Relaxed surfaces of YCrO3 (Pnma)

Miller indices refer to the conventional cell with roughly a = 5.5 Å, b = 7.5 Å, c = 5.2 Å. A slab's termination, or an adsorbate's site, needn't be the most stable one. Unless it was free, the lattice is the bulk crystal's, which may come from another functional.

A (121) slab with H added as an adsorbate (Cr12HO36Y12, net moment 1 μB), relaxed in r2SCAN with the first 35 atoms held:
61
Lattice="7.6154 0 0 -0.4083 10.7065 0 0 0 22.9532" pbc="T T F"
O 3.706 1.75 6.622
O 7.171 8.922 6.581
O 7.475 3.467 6.658
O 3.897 7.08 6.681
O 1.932 5.173 7.034
Y 1.913 2.819 7.373
Y 5.587 2.724 7.453
Cr 3.994 0.123 7.59
O 5.964 0.502 7.611
Cr 0.099 5.122 7.59
Cr 3.73 5.463 7.628
O 1.776 10.134 7.581
Cr -0.176 10.444 7.552
Y 5.758 7.78 7.713
Y 2.055 7.924 7.67
O 5.724 5.283 7.916
O 0.216 6.925 8.508
O 3.557 3.696 8.632
O 4.124 9.095 8.593
O 0.764 1.454 8.692
O 3.21 6.459 9.131
O 0.478 4.26 9.224
O 7.176 9.601 9.236
O 3.766 0.9 9.295
O 5.915 2.597 9.655
Y 5.836 0.15 9.947
Y 1.87 0.053 10.142
Cr 0.204 2.605 10.227
Cr 4.012 2.605 10.227
O 5.711 7.379 10.213
Cr 0 7.958 10.227
Cr 3.808 7.958 10.227
O 1.904 8.536 10.24
Y 6.154 5.156 10.311
Y 2.188 5.059 10.506
O 2.108 2.595 10.797
O 7.545 0.929 11.235
O 4.27 4.303 11.156
O 0.502 6.39 11.228
O 4.385 9.461 11.316
O 4.463 1.507 11.835
O 7.246 3.728 11.759
O 3.511 6.807 11.852
O -0.24 8.921 12.022
O 1.877 10.582 12.509
Y 1.852 8.099 12.65
Y 5.472 7.951 12.728
O 2.095 4.642 12.837
Cr 3.867 10.445 12.825
Cr 0.293 0.047 12.868
Cr 4.042 5.037 12.878
O 5.83 5.772 12.915
Y 2.439 2.457 13.005
Cr 0.147 5.23 13.005
Y 6.127 2.371 13.124
O 6.07 0.018 13.435
O 0.561 1.682 13.809
O 3.661 8.807 13.751
O 4.32 3.425 13.86
O 0.568 6.922 14.086
H 0.721 6.758 15.019

A (121) slab with H added as an adsorbate (Cr12HO36Y12, net moment 1 μB), relaxed in HSE06+D4 with the first 35 atoms held:
61
Lattice="7.6154 0 0 -0.4083 10.7065 0 0 0 22.9532" pbc="T T F"
O 3.706 1.75 6.622
O 7.171 8.922 6.581
O 7.475 3.467 6.658
O 3.897 7.08 6.681
O 1.932 5.173 7.034
Y 1.913 2.819 7.373
Y 5.587 2.724 7.453
Cr 3.994 0.123 7.59
O 5.964 0.502 7.611
Cr 0.099 5.122 7.59
Cr 3.73 5.463 7.628
O 1.776 10.134 7.581
Cr -0.176 10.444 7.552
Y 5.758 7.78 7.713
Y 2.055 7.924 7.67
O 5.724 5.283 7.916
O 0.216 6.925 8.508
O 3.557 3.696 8.632
O 4.124 9.095 8.593
O 0.764 1.454 8.692
O 3.21 6.459 9.131
O 0.478 4.26 9.224
O 7.176 9.601 9.236
O 3.766 0.9 9.295
O 5.915 2.597 9.655
Y 5.836 0.15 9.947
Y 1.87 0.053 10.142
Cr 0.204 2.605 10.227
Cr 4.012 2.605 10.227
O 5.711 7.379 10.213
Cr 0 7.958 10.227
Cr 3.808 7.958 10.227
O 1.904 8.536 10.24
Y 6.154 5.156 10.311
Y 2.188 5.059 10.506
O 2.108 2.602 10.789
O 4.273 4.305 11.137
O 7.547 0.926 11.212
O 0.514 6.398 11.202
O 4.393 9.458 11.3
O 7.238 3.727 11.744
O 4.447 1.505 11.827
O 3.51 6.805 11.836
O -0.242 8.915 12.023
O 1.869 10.568 12.485
Y 1.848 8.087 12.623
Y 5.466 7.939 12.69
Cr 0.292 0.049 12.84
O 2.11 4.638 12.814
Cr 3.868 10.433 12.806
Cr 4.049 5.039 12.85
O 5.823 5.781 12.899
Y 2.433 2.476 12.978
Cr 0.153 5.232 12.997
Y 6.116 2.366 13.076
O 6.068 0.043 13.401
O 3.664 8.795 13.712
O 0.558 1.697 13.757
O 4.327 3.426 13.82
O 0.599 6.919 14.076
H 0.765 6.789 15.008
